Relaxed point defects in GeP2Hg2Se4Zn3 (P-4m2)

Each is one defect in a periodic cell, named by the atoms that it adds and removes. Nearby atoms may have rearranged, and its site needn't be the most stable one. Unless it was free, the lattice is the bulk crystal's, which may come from another functional.

Zn in place of one P atom (Ge8Hg16P15Se32Zn25, charge +1), relaxed in r2SCAN:
96
Lattice="8.0252 8.0252 0 -8.0252 8.0252 0 0 0 17.6416" pbc="T T T"
Ge 0.001 4.176 0.122
Ge -0.001 15.852 0.092
Zn 0.004 1.983 1.184
P -4.015 6.083 1.312
P 4.011 6.082 1.313
P 0.001 6.168 1.348
P 0.002 10.019 1.342
P -4.096 10.095 1.251
P 4.102 10.094 1.255
P 0.002 13.868 1.325
Hg -2.019 6.1 2.815
Hg 2.017 6.104 2.821
Hg -2.057 10.029 2.793
Hg 2.062 10.032 2.791
Hg -2.017 13.949 2.797
Hg 2.014 13.959 2.803
Hg -5.769 10.039 3.031
Hg 5.761 10.031 3.047
Se -1.977 4.095 4.606
Se 1.982 4.092 4.604
Se -6.054 7.977 4.591
Se 6.058 7.964 4.595
Se -2.023 8.07 4.606
Se 2.025 8.073 4.607
Se -2.019 12.022 4.603
Se 2.023 12.025 4.602
Zn 0.002 0.036 6.042
Zn -4.006 4.045 6.004
Zn 0.003 4.046 6.04
Zn 4.01 4.044 6.004
Zn -4.025 8.05 6
Zn 4.029 8.046 6
Zn 0.001 8.075 5.989
Zn 0.003 12.054 5.986
Se -0.002 2.038 7.423
Se -4.02 6.048 7.412
Se 4.015 6.046 7.413
Se -0.001 6.069 7.413
Se -4.03 10.058 7.404
Se -0.002 10.063 7.415
Se 4.025 10.057 7.402
Se -0.001 14.056 7.409
Zn -2.013 2.032 8.835
Zn 2.007 2.033 8.837
Zn -6.025 6.037 8.83
Zn 6.021 6.035 8.83
Zn -2.01 6.057 8.825
Zn 2.006 6.055 8.827
Zn -2.016 10.056 8.816
Zn 2.013 10.056 8.816
Se -2.005 4.045 10.229
Se 1.999 4.045 10.232
Se -6.027 8.046 10.234
Se 6.024 8.047 10.232
Se -2.019 8.061 10.238
Se 2.014 8.059 10.239
Se -2.015 12.055 10.239
Se 2.01 12.055 10.238
Zn -4.006 4.038 11.645
Zn 4 4.036 11.647
Zn -0.004 4.056 11.647
Zn -4.028 8.067 11.649
Zn -0.002 8.091 11.631
Zn 4.024 8.067 11.647
Zn -0.002 12.085 11.641
Zn -0.002 0.054 11.656
Se -4.021 6.044 13.031
Se 4.026 6.046 13.03
Se -0.004 6.08 13.023
Se 0.001 10.083 13.046
Se -0.002 14.086 13.043
Se -0.001 2.057 13.051
Se -4.077 10.059 13.061
Se 4.071 10.06 13.057
Hg 2.011 5.914 14.741
Hg -2.039 9.875 14.739
Hg 2.043 9.878 14.744
Hg -2.008 5.909 14.751
Hg -2.001 13.863 14.781
Hg 2.007 13.867 14.777
Hg -6.067 9.924 14.867
Hg 6.061 9.918 14.86
P -1.947 3.986 16.325
P 1.944 3.993 16.322
P -6.067 7.891 16.3
P 6.064 7.89 16.301
P -2.021 7.953 16.304
P 2.02 7.951 16.304
P -2.029 11.91 16.305
P 2.027 11.914 16.305
Ge -3.973 4.085 17.602
Ge 3.97 4.086 17.6
Ge -4.057 8.013 17.588
Ge 4.055 8.012 17.589
Ge -0.001 8.065 17.622
Ge -0.001 11.956 17.612

Zn in place of one Ge atom (Ge7Hg16P16Se32Zn25, charge -1, atomic moments summing to 0.6 μB), relaxed in r2SCAN:
96
Lattice="8.0252 8.0252 0 -8.0252 8.0252 0 0 0 17.6416" pbc="T T T"
Zn 0.001 0.004 0
Ge -4.013 4.012 0.007
Ge 0.001 4.033 0.036
Ge 4.012 4.014 0.008
Ge 0 12.022 0.035
P 0.001 2.065 1.267
P -4.028 6.019 1.324
P 0.002 6.044 1.33
P 4.033 6.022 1.325
P -4.034 10.033 1.325
P -0.001 10.009 1.329
P 4.025 10.031 1.326
P 0.002 13.991 1.265
Hg -1.933 2.064 2.795
Hg 1.925 2.064 2.806
Hg -2.029 6.017 2.817
Hg 2.033 6.016 2.815
Hg -2.033 10.039 2.814
Hg 2.025 10.037 2.82
Hg -1.925 13.996 2.802
Hg 1.93 13.99 2.799
Se -2.014 4.032 4.616
Se 2.018 4.034 4.619
Se -6.014 8.025 4.551
Se -2.01 8.028 4.596
Se 2.011 8.025 4.597
Se 6.015 8.029 4.55
Se -2.014 12.021 4.616
Se 2.018 12.021 4.618
Zn 0 0.001 5.931
Zn -4.01 4.012 6.007
Zn 0 4.021 5.984
Zn -4.032 8.025 5.966
Zn -0.001 8.026 5.976
Zn 4.034 8.025 5.966
Zn -4.01 12.039 6.008
Zn 0 12.031 5.984
Se 0 1.997 7.389
Se -4.021 6.029 7.418
Se -0.001 6.026 7.412
Se 4.02 6.029 7.419
Se -4.021 10.022 7.418
Se 0 10.025 7.412
Se 4.02 10.023 7.419
Se -0.001 14.056 7.389
Zn -1.992 1.994 8.816
Zn 1.99 1.994 8.816
Zn -2.007 6.02 8.818
Zn 2.005 6.02 8.818
Zn 6.033 6.033 8.816
Zn -2.007 10.031 8.817
Zn 2.005 10.031 8.818
Zn 1.99 14.058 8.816
Se -1.999 4.006 10.228
Se 1.995 4.006 10.228
Se -2.005 8.026 10.236
Se 2.002 8.026 10.237
Se -1.999 12.046 10.228
Se 1.995 12.046 10.228
Se -6.034 8.026 10.252
Se 6.031 8.026 10.252
Zn 4.01 4.014 11.625
Zn -4.014 8.026 11.647
Zn 4.01 8.026 11.648
Zn 4.01 12.038 11.626
Zn -0.002 0.001 11.698
Zn -0.003 3.992 11.667
Zn -0.002 8.026 11.653
Zn -0.003 12.06 11.666
Se -4.004 6.01 13.028
Se 0 6.015 13.047
Se 4.006 6.011 13.028
Se -4.004 10.041 13.027
Se 0 10.037 13.047
Se 4.006 10.041 13.028
Se 0 2.009 13.096
Se 0 14.043 13.095
Hg -2.014 6.009 14.81
Hg 2.017 6.013 14.81
Hg -5.968 6.077 14.846
Hg 5.974 6.076 14.845
Hg -5.968 9.979 14.845
Hg -2.014 10.041 14.811
Hg 2.017 10.044 14.81
Hg 5.972 9.975 14.845
P -2.007 4.012 16.313
P 2.007 4.015 16.312
P -1.983 8.026 16.307
P 1.981 8.028 16.308
P -2.008 12.039 16.313
P 2.007 12.041 16.313
P -5.972 8.028 16.367
P 5.975 8.026 16.369
Ge -4 8.026 17.613
Ge -0.001 8.026 17.637
Ge 4 8.026 17.612

Ge in place of one Hg atom (Ge9Hg15P16Se32Zn24, charge +1, atomic moments summing to 0.5 μB), relaxed in r2SCAN:
96
Lattice="8.0252 8.0252 0 -8.0252 8.0252 0 0 0 17.6416" pbc="T T T"
Ge 3.969 4.069 0.05
Ge -0.012 8.047 0.009
Ge 4.029 8.048 0.011
Ge -0.009 12.013 0.011
Ge 4.029 12.014 0.009
Ge 0.053 4.069 0.053
Ge -4.061 7.965 0.054
Ge 0.053 15.993 0.057
P -3.975 5.968 1.32
P -0.038 6.06 1.316
P 4.052 6.059 1.317
P -0.023 10.026 1.335
P 4.03 10.028 1.336
P -0.038 13.993 1.319
P 0.109 1.996 1.439
P -4.127 10.022 1.438
Hg 2.006 6.172 2.7
Hg 2.005 13.888 2.705
Hg -1.998 2.008 2.818
Hg -2.023 10.033 2.819
Hg 2.002 10.031 2.815
Hg -2.005 6.02 2.862
Hg 6.02 6.022 2.863
Ge -6.021 10.021 2.863
Se 2.005 3.89 4.371
Se -6.02 8.135 4.38
Se -2.015 4.001 4.595
Se -1.996 8.034 4.596
Se 2.008 8.006 4.595
Se 6.009 8.035 4.596
Se -1.997 12.026 4.594
Se 2.007 12.049 4.598
Zn -0.02 0.041 5.96
Zn -0.017 3.961 5.957
Zn 0.008 8.02 5.995
Zn 4.006 8.018 5.996
Zn -3.993 8.063 5.959
Zn -3.996 11.984 5.954
Zn 0.005 12.033 5.996
Zn 4.007 12.032 5.996
Se 0.02 2.002 7.406
Se -4.041 6.047 7.361
Se 0.023 5.979 7.36
Se 3.982 5.976 7.359
Se -4.037 10.026 7.404
Se 0.005 10.026 7.408
Se 4.002 10.025 7.408
Se 0.022 14.074 7.361
Zn -6.023 6.026 8.821
Zn -2.008 6.015 8.774
Zn 2.002 6.005 8.821
Zn 6.014 6.014 8.774
Zn -2.004 10.028 8.818
Zn 2.003 10.027 8.841
Zn 6.01 10.027 8.818
Zn 2.005 2.003 8.861
Se -2.01 4.02 10.212
Se -6.021 8.013 10.249
Se -2.009 8.01 10.211
Se 2.004 8.009 10.238
Se 6.015 8.009 10.212
Se -2.007 12.046 10.211
Se 2.003 12.046 10.236
Se 2.005 4.018 10.25
Zn -4.008 4.013 11.651
Zn -0.014 4.024 11.655
Zn 4.024 4.026 11.656
Zn -4.004 7.999 11.656
Zn -0.012 8.01 11.65
Zn 4.018 8.007 11.651
Zn -0.011 12.04 11.651
Zn -0.014 16.026 11.656
Se 0.027 2 13.031
Se -4.03 10.025 13.03
Se -0.006 10.025 13.04
Se 4.027 10.023 13.04
Se -3.981 6.005 13.073
Se -0.026 6.019 13.073
Se 4.048 6.018 13.075
Se -0.024 14.032 13.073
Hg -1.971 2.037 14.778
Hg 2.014 2.036 14.836
Hg 2.013 6.085 14.79
Hg -2.029 10.061 14.779
Hg 2.014 10.058 14.793
Hg 2.011 14.038 14.797
Hg -2.002 6.049 14.895
Hg 6.028 6.051 14.9
P 2.01 4.057 16.319
P -6.018 8.022 16.321
P 2.009 8.057 16.321
P 2.01 12.042 16.32
P -1.961 3.992 16.355
P -2.048 8.085 16.358
P 6.066 8.089 16.359
P -2.043 12.017 16.354

Ge in place of one Zn atom (Ge9Hg16P16Se32Zn23, charge +2), relaxed in r2SCAN:
96
Lattice="8.0252 8.0252 0 -8.0252 8.0252 0 0 0 17.6416" pbc="T T T"
P 0.007 2.001 1.294
P -3.981 6.028 1.325
P 0.005 6.022 1.315
P 3.993 6.029 1.325
P -3.986 10.023 1.325
P 0.003 10.031 1.315
P 3.984 10.024 1.324
P 0.008 14.052 1.295
Hg -2.005 2.126 2.739
Hg 2.01 2.116 2.757
Hg -1.976 6.038 2.829
Hg 1.989 6.04 2.826
Hg -1.982 10.018 2.826
Hg 1.983 10.016 2.832
Hg -1.998 13.94 2.75
Hg 2.014 13.942 2.754
Se -2.017 4.004 4.592
Se 2.019 4.008 4.593
Se -6.071 8.027 4.64
Se -2.03 8.028 4.606
Se 2.036 8.026 4.608
Se 6.077 8.031 4.634
Se -2.017 12.048 4.592
Se 2.019 12.049 4.593
Zn 0 4.054 5.924
Zn 0 11.996 5.924
Ge 0 0.001 5.982
Zn -4.012 4.012 5.994
Zn 4.014 4.014 5.995
Zn 0.003 8.024 5.991
Zn -3.984 8.025 6.062
Zn 3.996 8.025 6.058
Se 0.001 1.957 7.395
Se -3.998 6.008 7.417
Se -0.001 6.002 7.399
Se 3.999 6.01 7.417
Se -3.999 10.043 7.417
Se 0 10.048 7.398
Se 4 10.042 7.416
Se 0.001 14.094 7.396
Zn -1.989 6.02 8.837
Zn 1.988 6.021 8.834
Zn -1.988 10.032 8.835
Zn 1.989 10.03 8.833
Zn -5.946 6.045 8.869
Zn 5.947 6.045 8.868
Zn -5.946 10.006 8.87
Zn 5.947 10.007 8.868
Se -1.994 4.002 10.225
Se 1.992 4.003 10.224
Se -1.999 8.026 10.233
Se 1.996 8.026 10.233
Se -1.993 12.049 10.225
Se 1.991 12.048 10.224
Se -6.018 8.025 10.266
Se 6.017 8.026 10.265
Zn -4.014 4.013 11.643
Zn 4.012 4.014 11.643
Zn -0.002 0.001 11.692
Zn -0.001 4.003 11.67
Zn -3.988 8.026 11.672
Zn -0.002 8.026 11.663
Zn 3.987 8.026 11.669
Zn -0.001 12.048 11.669
Se -4.004 6.013 13.039
Se 0 6.014 13.045
Se 4.009 6.014 13.038
Se -4.004 10.039 13.039
Se 0.001 10.037 13.045
Se 4.008 10.038 13.038
Se 0.002 2.008 13.063
Se 0.001 14.043 13.062
Hg -6.004 6.015 14.802
Hg -2.003 6.022 14.802
Hg 2.009 6.024 14.798
Hg 6.009 6.014 14.803
Hg -6.002 10.04 14.803
Hg -2.003 10.031 14.8
Hg 2.009 10.031 14.8
Hg 6.008 10.039 14.802
P -2.01 4.015 16.305
P 2.013 4.018 16.305
P -6.011 8.027 16.295
P -2.007 8.027 16.302
P 2.008 8.026 16.301
P 6.013 8.027 16.296
P -2.01 12.037 16.306
P 2.011 12.038 16.304
Ge 0.002 0.001 17.603
Ge -4.013 4.013 17.633
Ge 0.002 4.021 17.62
Ge 4.013 4.014 17.635
Ge -4.012 8.026 17.628
Ge 0.001 8.026 17.627
Ge 4.012 8.026 17.627
Ge 0.001 12.032 17.62

Ge in place of one P atom (Ge17Hg32P31Se64Zn48, charge -1), relaxed in r2SCAN:
192
Lattice="16.0504 0 0 0 16.0504 0 0 0 17.6416" pbc="T T T"
Ge 0.001 4.042 0.026
Ge 0 8.045 0.007
Ge 4.007 8.021 0.002
Ge 8.025 8.023 0.005
Ge 12.043 8.024 0.004
Ge -0.001 12.021 0.007
Ge 4.007 12.04 0.003
Ge 8.024 12.04 0.005
Ge 12.042 12.042 0.004
Ge -0.001 16.023 0.028
P 4.012 2.004 1.316
P 8.016 2.007 1.316
P 11.998 2.008 1.313
P 4.005 6.017 1.326
P 8.024 6.017 1.328
P 12.044 6.019 1.326
P -0.001 6.062 1.314
P 0 10.033 1.333
P 4.009 10.031 1.328
P 8.025 10.032 1.332
P 12.041 10.033 1.329
P 0 14.004 1.315
P 4.007 14.044 1.327
P 8.025 14.047 1.328
P 12.046 14.048 1.326
Ge 16.047 2.009 1.429
Hg 6.003 2.008 2.817
Hg 10.012 2.007 2.833
Hg 1.992 6.007 2.832
Hg 6.01 6.017 2.827
Hg 10.04 6.019 2.825
Hg 14.058 6.004 2.834
Hg 2.006 10.034 2.839
Hg 6.015 10.033 2.833
Hg 10.036 10.033 2.833
Hg 14.045 10.034 2.838
Hg 6.012 14.048 2.827
Hg 10.042 14.048 2.824
Hg 1.993 14.06 2.832
Hg 14.059 14.067 2.835
Hg 2.009 2.011 2.89
Hg 14.007 2.01 2.856
Se 6.021 0.003 4.597
Se 10.024 -0.001 4.6
Se 2.034 4.043 4.643
Se 6.023 4.012 4.597
Se 10.025 4.017 4.6
Se 14.016 4.033 4.633
Se 2.006 8.025 4.601
Se 6.017 8.024 4.598
Se 10.031 8.025 4.597
Se 14.041 8.025 4.6
Se 2.007 12.042 4.602
Se 6.017 12.042 4.598
Se 10.031 12.042 4.597
Se 14.042 12.043 4.599
Se 2.032 16.025 4.641
Se 14.014 16.037 4.633
Zn 8.021 0.002 5.992
Zn 4.035 4.032 6.016
Zn 8.022 4.011 5.992
Zn 12.019 4.03 6.011
Zn 16.046 4.027 5.989
Zn 4.01 8.027 5.994
Zn 8.024 8.023 5.989
Zn 12.037 8.027 5.993
Zn 16.048 8.029 5.992
Zn 4.011 12.039 5.994
Zn 8.025 12.042 5.989
Zn 12.038 12.041 5.992
Zn 16.048 12.04 5.992
Zn 4.033 16.033 6.015
Zn 12.017 16.035 6.011
Zn 16.044 16.04 5.987
Se 4.018 2.007 7.415
Se 8.024 2.007 7.413
Se 12.031 2.007 7.413
Se 16.048 2.008 7.4
Se 4.025 6.035 7.433
Se 8.024 6.019 7.41
Se 12.024 6.034 7.429
Se 16.047 6.029 7.421
Se 4.014 10.033 7.412
Se 8.025 10.033 7.401
Se 12.035 10.034 7.41
Se 16.049 10.035 7.413
Se 4.024 14.03 7.432
Se 8.024 14.046 7.41
Se 12.024 14.032 7.43
Se 16.047 14.039 7.42
Zn 2 2.008 8.819
Zn 6.02 2.007 8.83
Zn 10.027 2.007 8.828
Zn 14.045 2.008 8.819
Zn 2.005 6.019 8.829
Zn 6.03 6.022 8.837
Zn 10.019 6.021 8.834
Zn 14.038 6.019 8.83
Zn 2.005 10.034 8.823
Zn 6.024 10.033 8.817
Zn 10.026 10.033 8.817
Zn 14.04 10.034 8.822
Zn 2.004 14.047 8.828
Zn 6.03 14.042 8.837
Zn 10.019 14.044 8.834
Zn 14.039 14.048 8.829
Se 2.003 0.005 10.24
Se 6.021 0.002 10.243
Se 10.027 0.003 10.242
Se 14.042 0.005 10.241
Se 2.004 4.011 10.24
Se 6.021 4.012 10.243
Se 10.027 4.012 10.242
Se 14.042 4.011 10.241
Se 2.007 8.03 10.238
Se 6.029 8.035 10.235
Se 10.02 8.033 10.233
Se 14.038 8.031 10.238
Se 2.007 12.037 10.238
Se 6.029 12.03 10.235
Se 10.02 12.032 10.233
Se 14.038 12.037 10.238
Zn 4.021 8.033 11.645
Zn 12.025 8.033 11.646
Zn 4.021 12.032 11.646
Zn 12.026 12.033 11.647
Zn 4.01 0.007 11.661
Zn 8.024 0.001 11.665
Zn 12.035 0.008 11.662
Zn 16.048 0.009 11.667
Zn 4.01 4.005 11.661
Zn 8.024 4.011 11.664
Zn 12.035 4.005 11.661
Zn 16.048 4.005 11.668
Zn 8.025 8.031 11.661
Zn 16.047 8.028 11.652
Zn 8.025 12.032 11.66
Zn 16.047 12.039 11.653
Se 0.001 6.025 13.046
Se 4.027 6.03 13.029
Se 8.026 6.025 13.046
Se 12.025 6.029 13.03
Se 0.001 10.033 13.048
Se 4.017 10.032 13.047
Se 12.036 10.032 13.047
Se 0 14.04 13.047
Se 4.026 14.034 13.029
Se 8.026 14.037 13.046
Se 12.026 14.035 13.031
Se 0.001 2.007 13.066
Se 3.999 2.006 13.06
Se 8.026 2.006 13.055
Se 12.052 2.007 13.061
Se 8.028 10.031 13.058
Hg 6.011 2.006 14.816
Hg 10.04 2.004 14.817
Hg 2.026 6.018 14.799
Hg 6.018 6.016 14.811
Hg 10.035 6.016 14.812
Hg 14.028 6.017 14.8
Hg 2.014 10.033 14.814
Hg 6.019 10.031 14.821
Hg 10.037 10.03 14.821
Hg 14.041 10.032 14.814
Hg 2.025 14.049 14.799
Hg 6.018 14.047 14.811
Hg 10.035 14.045 14.812
Hg 14.028 14.048 14.802
Hg 1.998 2.007 14.868
Hg 14.056 2.007 14.865
P 2.015 4.042 16.315
P 6.024 4.016 16.314
P 10.028 4.016 16.314
P 14.036 4.041 16.316
P 2.006 8.024 16.317
P 6.018 8.023 16.321
P 10.032 8.022 16.322
P 14.044 8.024 16.317
P 2.006 12.041 16.317
P 6.018 12.04 16.321
P 10.032 12.038 16.321
P 14.043 12.039 16.317
P 2.013 16.022 16.317
P 6.023 16.047 16.314
P 10.027 16.045 16.314
P 14.036 16.025 16.317
Ge 4.009 0.001 17.632
Ge 8.024 0.002 17.632
Ge 12.037 0.005 17.631
Ge 4.011 4.007 17.633
Ge 8.025 4.011 17.633
Ge 12.038 4.011 17.631
